Relaxed structures from a DFT study of interstitial H near the interface of amorphous Al2O3 on amorphous InGa3Zn2O8

They can include metastable forms and reference structures, such as a clean host or a free molecule. Learned potentials proposed many of the starting structures, and made any amorphous part.

A periodic cell (Al52Ga30HIn10O158Zn20, charge +1), relaxed in HSE06:
271
Lattice="11 0 0 0 11 0 0 0 25.3497" pbc="T T T"
Ga 8.356 3.947 0.205
O 7.856 9.364 0.227
O 0.271 9.906 0.285
In 2.517 3.906 0.401
Zn 7.529 0.3 0.688
Zn 3.562 0.707 0.676
O 5.596 7.205 0.695
Ga 5.535 5.243 0.923
Ga 9.579 9.09 0.93
Ga 3.443 7.342 0.963
O 3.681 5.474 1.115
O 8.944 5.502 1.132
O 5.782 3.194 1.18
In 10.976 6.197 1.229
O 1.515 7.722 1.172
O 8.975 2.876 1.58
O 0.347 1.002 1.734
O 2.96 2.326 1.685
Zn 10.928 2.888 1.668
O 3.281 10.158 1.767
Zn 1.448 9.691 1.888
O 8.999 10.546 2.143
O 6.303 0.371 2.201
O 9.9 7.814 2.347
O 0.726 4.501 2.359
Ga 6.08 2.12 2.596
O 6.02 5.53 2.748
Zn 8.322 6.464 2.741
O 3.946 7.842 2.728
Ga 10.319 0.377 3.135
O 7.258 8.04 3.065
Zn 8.675 3.76 3.221
Ga 5.632 7.31 3.258
Ga 2.851 2.038 3.468
Ga 3.875 9.925 3.465
In 7.32 10.035 3.479
O 0.414 9.855 3.622
O 4.688 2.577 3.843
O 7.325 2.493 3.913
Zn 4.809 4.607 3.878
O 0.989 6.76 3.912
Ga 10.745 8.098 3.979
Ga 1.287 4.858 4.078
O 2.895 0.388 4.18
O 10.08 1.839 4.278
O 8.75 5.301 4.277
Zn 2.852 7.153 4.261
O 5.449 9.792 4.395
O 1.785 2.986 4.586
O 3.144 5.228 4.644
O 8.681 10.691 4.946
O 2.997 8.925 5.012
O 5.188 7.235 5.105
Ga 8.388 1.56 5.163
Zn 1.638 10.33 5.158
Ga 5.562 2.508 5.518
O 5.993 4.306 5.597
O 10.143 8.073 5.691
Zn 10.802 2.936 5.833
O 0.605 4.753 5.849
Ga 4.646 8.848 5.935
O 6.717 1.19 6.037
In 7.913 5.026 6.182
Zn 4.93 5.886 6.391
O 8.827 2.918 6.45
In 2.531 3.889 6.485
Zn 10.879 6.399 6.646
O 4.14 2.459 6.714
In 9.26 9.636 6.726
O 0.779 10.277 6.84
O 4.625 10.435 6.98
O 7.247 9.243 7.301
Ga 6.394 10.848 7.253
O 1.06 2.518 7.445
O 9.273 5.793 7.458
O 6.429 6.054 7.648
O 3.744 5.09 7.695
O 1.375 7.11 7.694
Zn 1.609 0.674 7.838
O 4.335 8.062 7.755
O 9.105 0.372 7.983
Ga 0.987 8.819 8.023
Ga 4.559 1.93 8.411
In 8.174 2.253 8.421
O 6.25 1.172 8.61
Zn 3.049 6.698 8.686
O 10.207 9.021 8.667
Ga 3.994 9.776 8.662
In 6.312 7.855 8.775
O 3.294 0.722 8.887
Ga 5.551 4.835 8.908
O 7.235 4.016 9.062
Ga 0.466 2.764 9.211
Zn 8.94 5.176 9.212
O 2.232 9.458 9.191
O 9.755 3.279 9.517
O 4.577 3.292 9.637
O 0.458 0.904 9.704
O 5.548 9.676 9.717
Ga 9.818 10.932 9.686
O 1.679 3.985 9.867
O 4.916 6.282 9.901
O 7.899 7.446 10.073
Ga 9.642 8.015 10.148
Zn 6.505 0.282 10.422
O 8.379 1.02 10.431
O 10.224 6.301 10.37
Zn 2.28 0.118 10.511
Ga 3.162 3.312 10.807
O 2.394 6.868 10.817
O 10.034 9.62 11.121
In 0.838 5.387 11.218
O 2.473 1.787 11.549
In 9.128 2.636 11.603
Zn 7.689 6.268 11.645
Ga 4.258 6.327 11.666
O 3.156 9.848 11.666
O 5.549 0.995 11.961
Ga 2.333 8.296 12.05
O 10.987 3.468 12.092
O 8.176 4.469 12.119
O 3.522 4.615 12.055
O 5.94 6.79 12.334
Zn 4.654 10.391 12.59
O 10.229 1.008 12.718
Ga 1.02 1.671 12.689
Ga 10.742 10.059 12.836
O 0.73 8.351 13.01
O 3.58 7.448 13.116
O 8.214 7.74 13.131
H 8.728 8.546 13.243
O 0.622 5.629 13.272
Ga 6.169 1.922 13.367
O 1.325 10.902 13.48
O 8.022 2.127 13.59
Ga 6.443 8.045 13.562
O 5.964 3.697 13.665
Zn 4.076 4.147 13.803
Al 7.795 4.122 13.815
O 6.141 9.898 13.756
Al 0.114 4.063 13.883
O 1.331 2.774 14.048
Al 0.648 7.056 14.242
O 9.577 10.029 14.299
Ga 9.316 0.987 14.575
O 9.477 4.063 14.583
O 7.401 5.588 14.813
Al 3.649 7.457 14.948
O 5.44 1.356 15.043
O 4.126 5.657 15.104
O 3.258 9.318 15.08
Al 1.853 10.442 15.108
O 10.23 7.262 15.223
O 5.675 7.554 15.171
O 1.994 6.761 15.286
Al 6.32 10.818 15.303
O 3.244 3.397 15.528
Al 5.803 5.735 15.697
Al 8.699 6.469 15.716
Al 9.854 8.97 15.744
O 7.937 0.333 15.846
O 10.459 1.901 15.812
Al 1.443 2.48 15.808
O 0.755 4.267 15.836
Al 2.459 5.091 15.876
O 2.232 0.908 15.979
O 0.527 9.631 16.038
O 8.221 8.218 16.085
Al 4.741 2.663 16.174
Al 9.797 3.566 16.372
O 5.795 4.072 16.52
O 5.656 9.768 16.512
Al 3.974 9.363 16.738
Al 6.56 8.202 16.771
O 8.106 2.831 16.932
O 8.972 5.169 16.924
O 3.943 7.637 16.961
O 6.668 6.358 17.204
Al 7.332 4.37 17.382
Al 7.968 1.165 17.453
O 4.314 1.863 17.64
O 2.557 5.269 17.612
O 2.808 10.172 17.639
O 1.554 2.545 17.737
Al 1.045 9.595 17.793
Al 2.668 0.985 17.916
Al 2.829 6.947 18.146
O 10.35 3.465 18.186
O 1.392 7.93 18.227
O 6.554 0.579 18.322
O 10.243 9.108 18.267
O 9.385 0.809 18.448
Al 1.207 4.316 18.382
Al 10.939 1.801 18.55
O 6.864 8.52 18.483
O 0.904 0.222 18.585
O 0.146 5.716 18.63
Al 9.493 5.05 18.985
Al 7.278 6.816 18.95
Al 10.763 7.436 19.002
O 7.551 4.742 19.093
O 9.015 6.839 19.102
Al 5.152 1.515 19.209
Al 6.402 10.031 19.438
Al 9.503 10.278 19.386
O 4.721 9.344 19.604
O 3.406 0.91 19.666
O 3.502 6.775 19.746
O 5.989 2.878 20.123
O 1.945 4.227 20.072
O 5.992 6.412 20.096
O 0.521 1.917 20.245
O 8.005 10.112 20.232
Al 1.031 0.165 20.486
Al 6.177 4.67 20.531
O 5.734 0.439 20.617
Al 4.936 7.822 20.595
O 2.113 9.73 20.593
O 9.829 4.682 20.7
O 0.212 7.483 20.714
Al 3.795 10.437 20.674
Al 2.994 5.487 20.819
O 10.467 10.393 20.817
Al 1.373 3.022 21.258
O 4.418 4.588 21.39
Al 6.618 1.782 21.473
Al 1.758 8.145 21.54
O 6.298 8.627 21.506
Al 0.098 5.808 21.559
O 1.861 6.253 21.92
O 3.64 8.207 21.854
Al 7.665 9.574 21.887
O 8.293 2.339 21.959
O 7.228 4.867 22.027
Al 8.899 4.184 22.143
O 1.07 0.426 22.279
O 2.751 2.442 22.258
O 0.501 3.997 22.397
O 3.96 10.916 22.477
Al 10.679 10.199 22.609
Al 4.195 3.378 22.66
O 9.15 9.062 22.72
O 7.157 0.111 22.825
O 5.675 2.43 22.838
O 9.848 6.023 22.801
Al 2.545 0.821 23.046
O 0.869 8.843 23.043
Al 6.628 5.786 23.425
O 5.06 6.415 23.404
Al 8.502 1.373 23.456
Al 9.314 7.482 23.549
Al 4.27 7.934 23.453
Al 5.43 10.824 23.505
O 9.999 0.485 23.882
O 9.301 3.738 23.924
O 7.632 7.131 24.009
Al 0.066 3.976 24.064
O 5.462 9.154 24.097
O 4.098 3.487 24.417
O 2.953 8.051 24.622
O 2.133 0.56 24.699
Al 5.746 2.579 24.761
O 6.69 4.61 24.815
Al 1.117 8.41 24.78
O 5.144 0.858 24.901
O 7.553 1.903 24.859
O 0.954 5.155 25.011
O 10.326 7.719 24.995
Al 6.639 8.209 25.041
O 0.55 2.607 25.069
Al 0.427 0.765 25.227

A periodic cell (Al52Ga30HIn10O158Zn20, charge +1), relaxed in HSE06:
271
Lattice="11 0 0 0 11 0 0 0 25.3497" pbc="T T T"
Ga 8.357 3.953 0.206
O 7.859 9.367 0.224
O 0.27 9.908 0.286
In 2.515 3.909 0.405
Zn 7.537 0.305 0.693
Zn 3.561 0.706 0.677
O 5.592 7.207 0.685
Ga 5.533 5.246 0.924
Ga 9.578 9.092 0.931
Ga 3.443 7.346 0.965
O 3.679 5.476 1.114
O 8.945 5.508 1.128
O 5.78 3.196 1.181
In 10.978 6.2 1.231
O 1.515 7.725 1.172
O 8.976 2.879 1.579
O 0.345 1.002 1.737
O 2.957 2.325 1.684
Zn 10.928 2.888 1.671
O 3.278 10.158 1.767
Zn 1.443 9.695 1.893
O 8.997 10.549 2.142
O 6.3 0.37 2.198
O 9.899 7.816 2.346
O 0.73 4.502 2.354
Ga 6.076 2.119 2.595
O 6.016 5.535 2.748
Zn 8.319 6.465 2.74
O 3.946 7.843 2.729
Ga 10.314 0.379 3.141
O 7.255 8.042 3.06
Zn 8.675 3.755 3.225
Ga 5.63 7.313 3.268
Ga 2.846 2.036 3.468
Ga 3.869 9.925 3.466
In 7.316 10.037 3.48
O 0.41 9.857 3.626
O 4.682 2.574 3.84
O 7.322 2.49 3.909
Zn 4.805 4.605 3.873
O 0.985 6.761 3.904
Ga 10.741 8.099 3.98
Ga 1.286 4.859 4.076
O 2.886 0.386 4.181
O 10.073 1.846 4.277
O 8.743 5.301 4.273
Zn 2.847 7.154 4.26
O 5.445 9.79 4.394
O 1.782 2.988 4.583
O 3.142 5.23 4.641
O 8.683 10.692 4.942
O 2.993 8.925 5.011
O 5.185 7.237 5.11
Ga 8.381 1.559 5.164
Zn 1.633 10.328 5.167
Ga 5.553 2.505 5.518
O 5.984 4.303 5.591
O 10.134 8.072 5.689
Zn 10.789 2.944 5.837
O 0.6 4.756 5.845
Ga 4.641 8.85 5.938
O 6.707 1.183 6.028
In 7.902 5.028 6.178
O 8.815 2.919 6.449
Zn 4.917 5.878 6.384
In 2.522 3.887 6.484
Zn 10.873 6.4 6.648
O 4.131 2.458 6.713
In 9.253 9.635 6.728
O 0.771 10.274 6.848
O 4.618 10.437 6.981
O 7.237 9.243 7.295
Ga 6.388 10.851 7.255
O 1.05 2.523 7.443
O 9.269 5.782 7.451
O 6.416 6.049 7.639
O 3.732 5.09 7.693
O 1.367 7.116 7.694
Zn 1.594 0.677 7.846
O 4.324 8.065 7.758
O 9.095 0.378 7.976
Ga 0.97 8.819 8.04
Ga 4.55 1.93 8.41
In 8.17 2.266 8.426
O 6.244 1.179 8.605
Zn 3.039 6.699 8.683
O 10.187 9.019 8.671
Ga 3.985 9.779 8.664
In 6.3 7.853 8.766
O 3.287 0.721 8.889
Ga 5.541 4.835 8.907
O 7.226 4.024 9.072
Ga 0.457 2.776 9.209
Zn 8.918 5.212 9.217
O 2.222 9.46 9.201
O 9.749 3.295 9.518
O 4.567 3.292 9.636
O 0.452 0.914 9.699
O 5.545 9.681 9.716
Ga 9.814 10.937 9.675
O 1.675 3.992 9.868
O 4.906 6.282 9.899
O 7.894 7.385 10.027
Ga 9.614 8.024 10.176
Zn 6.503 0.291 10.418
O 8.374 1.029 10.423
O 10.226 6.317 10.379
Zn 2.276 0.119 10.517
Ga 3.155 3.316 10.808
O 2.386 6.878 10.815
O 10.033 9.637 11.107
In 0.832 5.395 11.219
O 2.467 1.79 11.553
In 9.131 2.636 11.598
Zn 7.651 6.236 11.633
Ga 4.243 6.35 11.661
O 3.159 9.85 11.674
O 5.547 1.008 11.96
O 10.986 3.479 12.091
O 8.171 4.457 12.123
O 3.529 4.622 12.051
Ga 2.309 8.308 12.05
O 5.925 6.855 12.313
Zn 4.67 10.388 12.579
O 10.215 1.021 12.716
Ga 1.014 1.656 12.692
Ga 10.678 10.05 12.842
O 8.252 7.79 12.914
O 0.704 8.348 13.012
O 3.539 7.435 13.119
O 0.633 5.628 13.283
Ga 6.168 1.94 13.363
Ga 6.518 8.073 13.545
O 1.297 10.887 13.469
O 8.017 2.134 13.603
H 8.96 7.739 13.56
O 5.971 3.718 13.685
O 6.162 9.911 13.75
Al 7.814 4.12 13.823
Zn 4.076 4.159 13.797
Al 0.117 4.057 13.876
O 1.324 2.763 14.051
Al 0.65 7.057 14.248
O 9.595 10.087 14.355
Ga 9.316 1.004 14.591
O 9.489 4.039 14.593
O 7.439 5.614 14.801
Al 3.648 7.462 14.937
O 5.437 1.367 15.037
O 4.134 5.671 15.105
O 10.157 7.279 15.139
O 5.708 7.565 15.146
O 3.258 9.319 15.073
Al 1.846 10.438 15.09
O 1.985 6.769 15.309
Al 6.325 10.834 15.294
O 3.25 3.404 15.521
Al 5.824 5.743 15.669
O 10.471 1.897 15.838
Al 1.445 2.475 15.81
O 0.765 4.265 15.848
Al 8.665 6.479 15.815
Al 9.855 9.002 15.759
O 7.928 0.349 15.859
Al 2.464 5.093 15.879
O 2.233 0.9 15.972
O 0.551 9.6 16.039
O 8.22 8.248 16.09
Al 4.748 2.674 16.168
Al 9.814 3.558 16.38
O 5.807 4.088 16.514
O 5.654 9.783 16.501
Al 3.976 9.373 16.724
Al 6.548 8.221 16.764
O 8.114 2.829 16.947
O 8.99 5.152 16.947
O 3.97 7.645 16.957
O 6.725 6.369 17.171
Al 7.336 4.356 17.393
Al 7.967 1.162 17.464
O 4.323 1.873 17.636
O 2.572 5.271 17.615
O 2.821 10.175 17.644
O 1.567 2.542 17.737
Al 1.063 9.593 17.793
Al 2.678 0.987 17.913
Al 2.848 6.951 18.142
O 10.364 3.463 18.195
O 1.407 7.93 18.23
O 6.554 0.577 18.331
O 10.25 9.107 18.253
Al 1.216 4.315 18.379
O 9.39 0.806 18.451
Al 10.947 1.796 18.546
O 6.855 8.52 18.479
O 0.909 0.218 18.583
O 0.154 5.718 18.622
Al 7.284 6.822 18.949
Al 9.503 5.05 18.983
Al 10.777 7.436 19.001
O 7.552 4.751 19.096
O 9.023 6.844 19.084
Al 5.157 1.516 19.209
Al 6.402 10.03 19.448
Al 9.509 10.274 19.383
O 4.721 9.346 19.608
O 3.413 0.913 19.663
O 3.508 6.776 19.747
O 5.995 2.881 20.121
O 1.946 4.229 20.072
O 5.994 6.415 20.087
O 0.527 1.915 20.243
O 8.011 10.107 20.229
Al 1.034 0.165 20.486
Al 6.177 4.673 20.533
O 5.737 0.441 20.623
Al 4.937 7.824 20.596
O 2.117 9.733 20.593
O 9.831 4.69 20.699
O 0.216 7.484 20.713
Al 3.799 10.442 20.675
Al 2.996 5.489 20.817
O 10.472 10.387 20.815
Al 1.373 3.023 21.258
O 4.42 4.588 21.386
Al 6.62 1.786 21.475
Al 1.762 8.149 21.542
O 6.306 8.63 21.496
Al 0.101 5.811 21.562
O 1.864 6.254 21.919
O 3.643 8.21 21.855
Al 7.67 9.578 21.887
O 8.296 2.344 21.959
O 7.23 4.873 22.026
Al 8.902 4.19 22.145
O 1.071 0.427 22.278
O 2.751 2.445 22.258
O 0.499 3.998 22.396
O 3.96 10.92 22.478
Al 10.681 10.201 22.61
Al 4.195 3.381 22.661
O 9.153 9.064 22.72
O 7.16 0.115 22.824
O 5.676 2.435 22.838
O 9.848 6.026 22.8
Al 2.544 0.824 23.048
O 0.871 8.845 23.043
Al 6.628 5.788 23.427
O 5.061 6.417 23.39
Al 8.504 1.378 23.458
Al 4.271 7.935 23.455
Al 5.431 10.829 23.505
Al 9.315 7.484 23.551
O 10 0.487 23.881
O 9.301 3.741 23.924
O 7.632 7.135 24.008
Al 0.067 3.976 24.065
O 5.465 9.156 24.091
O 4.097 3.491 24.417
O 2.954 8.053 24.622
O 2.132 0.56 24.699
Al 5.745 2.582 24.763
O 6.69 4.612 24.815
Al 1.118 8.413 24.782
O 5.141 0.862 24.899
O 7.553 1.905 24.859
O 0.954 5.157 25.009
O 10.327 7.721 24.995
Al 6.64 8.214 25.04
O 0.549 2.607 25.07
Al 0.426 0.766 25.23

A periodic cell (Al52Ga30HIn10O158Zn20, net moment 1 μB), relaxed in HSE06:
271
Lattice="11 0 0 0 11 0 0 0 25.3497" pbc="T T T"
Ga 8.372 3.892 0.211
O 7.89 9.333 0.226
O 0.291 9.885 0.275
In 2.53 3.887 0.392
Zn 7.583 0.276 0.673
Zn 3.603 0.683 0.665
O 5.656 7.177 0.746
Ga 5.556 5.213 0.906
Ga 9.605 9.055 0.931
Ga 3.426 7.315 0.967
O 8.966 5.449 1.122
O 3.703 5.454 1.104
O 5.809 3.151 1.184
In 10.986 6.163 1.219
O 1.518 7.699 1.172
O 8.993 2.814 1.585
O 0.374 0.974 1.743
O 2.992 2.305 1.659
Zn 10.943 2.858 1.666
O 3.304 10.127 1.733
Zn 1.465 9.702 1.876
O 9.024 10.516 2.134
O 6.321 0.302 2.152
O 0.766 4.466 2.325
O 9.913 7.764 2.334
Ga 6.091 2.041 2.578
O 6.04 5.471 2.732
Zn 8.341 6.384 2.749
O 3.956 7.828 2.706
Ga 10.326 0.353 3.143
O 7.293 7.984 3.071
Ga 5.652 7.263 3.178
Zn 8.696 3.625 3.264
Ga 2.862 1.986 3.432
Ga 3.888 9.874 3.433
In 7.34 9.986 3.456
O 0.423 9.82 3.595
O 4.701 2.481 3.827
Zn 4.834 4.504 3.825
O 7.322 2.36 3.921
O 1.04 6.723 3.881
Ga 10.785 8.052 3.946
Ga 1.325 4.82 4.042
O 2.892 0.337 4.131
O 10.061 1.817 4.28
O 8.753 5.202 4.265
Zn 2.903 7.117 4.277
O 5.466 9.804 4.365
O 1.802 2.936 4.542
O 3.181 5.17 4.592
O 8.704 10.635 4.929
O 5.177 7.228 5.028
O 3.022 8.906 4.997
Zn 1.651 10.297 5.129
Ga 8.379 1.479 5.212
Ga 5.561 2.394 5.518
O 5.997 4.198 5.542
O 10.149 8.001 5.636
Zn 10.748 2.938 5.85
O 0.62 4.699 5.795
Ga 4.701 8.862 5.902
O 6.739 1.14 6.144
In 7.894 4.954 6.169
Zn 4.947 5.814 6.236
In 2.529 3.786 6.431
O 8.818 2.856 6.467
Zn 10.864 6.328 6.589
O 4.123 2.363 6.693
In 9.227 9.543 6.693
O 0.709 10.255 6.761
O 4.649 10.43 6.985
O 7.207 9.142 7.209
O 1.026 2.502 7.439
O 9.284 5.706 7.41
Ga 6.423 10.786 7.401
O 6.402 5.994 7.526
O 1.429 7.034 7.546
O 3.784 5.001 7.564
O 4.35 8.042 7.667
Zn 1.53 0.643 7.776
Ga 0.957 8.731 7.877
O 8.91 0.274 8.008
Ga 4.503 1.839 8.409
Zn 3.116 6.657 8.426
In 8.082 2.239 8.452
O 10.201 8.838 8.49
Ga 3.964 9.744 8.643
O 6.185 1.119 8.721
In 6.293 7.776 8.681
Ga 5.485 4.771 8.783
O 3.192 0.671 8.864
O 7.169 4.01 9.002
O 2.184 9.377 9.035
Ga 0.433 2.803 9.21
Zn 8.879 5.207 9.196
O 9.71 3.284 9.473
O 4.517 3.256 9.577
O 5.587 9.624 9.598
Ga 9.635 -0.001 9.711
O 0.336 0.889 9.658
O 4.811 6.233 9.743
O 1.687 4.019 9.821
O 7.884 7.141 9.878
Ga 9.555 7.942 9.983
O 10.306 6.319 10.275
Zn 1.996 10.975 10.364
O 8.289 1.133 10.474
Zn 6.399 0.176 10.606
Ga 3.134 3.316 10.775
O 9.565 9.576 10.91
O 2.483 6.953 11.076
In 0.9 5.497 11.201
O 3.161 9.882 11.426
O 2.448 1.771 11.513
Ga 4.239 6.328 11.521
In 9.173 2.688 11.604
Zn 7.662 6.261 11.665
O 0.009 3.634 11.947
O 3.58 4.61 12.024
O 5.388 1.069 12.057
O 8.183 4.483 12.149
O 5.906 6.894 12.169
Ga 2.436 8.46 12.251
Zn 3.691 0.341 12.558
Ga 8.548 9.688 12.59
O 8.503 7.783 12.725
O 10.283 1.243 12.817
Ga 1.081 1.587 12.816
O 0.685 5.666 13.295
O 3.858 7.728 13.294
O 1.02 8.465 13.334
Ga 6.173 1.944 13.418
H 9.165 7.495 13.367
Ga 5.739 8.201 13.443
O 2.001 0.154 13.549
O 8.008 2.16 13.624
O 5.977 3.732 13.722
Al 0.068 4.085 13.678
Al 7.834 4.111 13.846
Zn 4.09 4.188 13.803
O 6.472 9.86 13.766
O 1.285 2.881 14.079
O 9.479 10.115 14.163
Al 0.741 7.071 14.296
Ga 9.395 1.039 14.544
O 9.554 4.051 14.582
O 7.475 5.609 14.801
O 10.164 7.264 15.045
O 5.479 1.341 15.082
O 4.161 5.664 15.135
Al 3.648 7.47 15.14
Al 1.887 10.418 15.134
O 5.712 7.553 15.197
O 3.262 9.293 15.262
Al 6.415 10.81 15.294
O 2.022 6.699 15.398
O 3.283 3.374 15.525
Al 9.849 9.018 15.506
Al 5.866 5.738 15.67
Al 8.697 6.496 15.804
O 8.004 0.362 15.869
O 10.511 1.9 15.861
Al 1.414 2.462 15.856
Al 2.518 5.037 15.953
O 0.46 9.677 16.03
O 2.19 0.887 16.085
O 0.825 4.231 16.145
O 8.296 8.267 16.09
Al 4.783 2.661 16.195
Al 9.891 3.582 16.395
O 5.84 4.087 16.534
O 5.692 9.788 16.509
Al 6.619 8.236 16.729
O 8.161 2.842 16.93
O 9.04 5.167 16.937
Al 4.022 9.388 16.871
O 4.013 7.642 17.056
O 6.793 6.376 17.16
Al 7.388 4.363 17.383
Al 8.021 1.178 17.459
O 4.333 1.87 17.662
O 2.671 5.254 17.683
O 2.815 10.167 17.744
O 1.577 2.511 17.836
Al 1.018 9.598 17.811
Al 2.667 0.984 17.959
O 10.35 3.452 18.248
Al 2.853 6.942 18.189
O 1.414 7.921 18.201
O 6.589 0.596 18.324
Al 1.216 4.313 18.304
O 10.303 9.105 18.406
O 9.395 0.816 18.511
O 6.887 8.531 18.46
O 0.898 0.209 18.648
Al 10.959 1.802 18.614
O 0.177 5.72 18.635
Al 7.314 6.833 18.934
Al 9.534 5.042 19.002
Al 10.797 7.436 19.027
O 7.576 4.745 19.094
O 9.044 6.831 19.119
Al 5.176 1.523 19.218
Al 6.442 10.06 19.405
Al 9.523 10.283 19.441
O 4.777 9.349 19.636
O 3.446 0.912 19.702
O 3.508 6.806 19.8
O 6.008 2.893 20.123
O 1.945 4.24 20.075
O 6.014 6.421 20.068
O 0.526 1.897 20.315
O 8.01 10.06 20.254
Al 1.031 0.145 20.532
Al 6.207 4.682 20.514
O 5.79 0.45 20.622
Al 4.967 7.819 20.623
O 2.131 9.718 20.624
O 9.854 4.677 20.718
O 0.259 7.452 20.737
Al 3.808 10.429 20.686
Al 3.005 5.477 20.824
O 10.455 10.41 20.89
Al 1.406 3.03 21.255
O 4.444 4.597 21.393
Al 6.64 1.804 21.464
Al 0.14 5.783 21.576
Al 1.794 8.123 21.561
O 6.314 8.562 21.601
O 3.671 8.21 21.884
Al 7.68 9.537 21.911
O 8.313 2.328 21.961
O 7.248 4.868 22.023
O 1.901 6.235 21.962
Al 8.922 4.182 22.151
O 1.103 0.387 22.326
O 2.779 2.436 22.263
O 0.535 3.989 22.409
O 3.997 10.908 22.485
Al 4.22 3.38 22.657
O 9.168 9.031 22.747
Al 10.699 10.175 22.651
O 5.705 2.439 22.836
O 9.877 5.994 22.817
O 7.189 0.075 22.854
Al 2.581 0.816 23.057
O 0.887 8.812 23.059
Al 8.52 1.349 23.45
Al 6.647 5.763 23.433
O 5.079 6.393 23.464
Al 4.301 7.919 23.474
Al 5.463 10.794 23.512
Al 9.334 7.45 23.559
O 10.013 0.468 23.905
O 9.32 3.716 23.926
O 7.657 7.095 24.03
Al 0.082 3.962 24.065
O 5.477 9.136 24.145
O 4.121 3.479 24.417
O 2.973 8.028 24.632
O 2.161 0.558 24.71
Al 5.77 2.568 24.754
O 6.706 4.568 24.811
Al 1.135 8.381 24.786
O 5.169 0.851 24.884
O 7.581 1.891 24.856
O 0.979 5.141 25.001
O 10.347 7.689 25.001
O 0.563 2.592 25.073
Al 6.668 8.179 25.059
Al 0.451 0.749 25.226
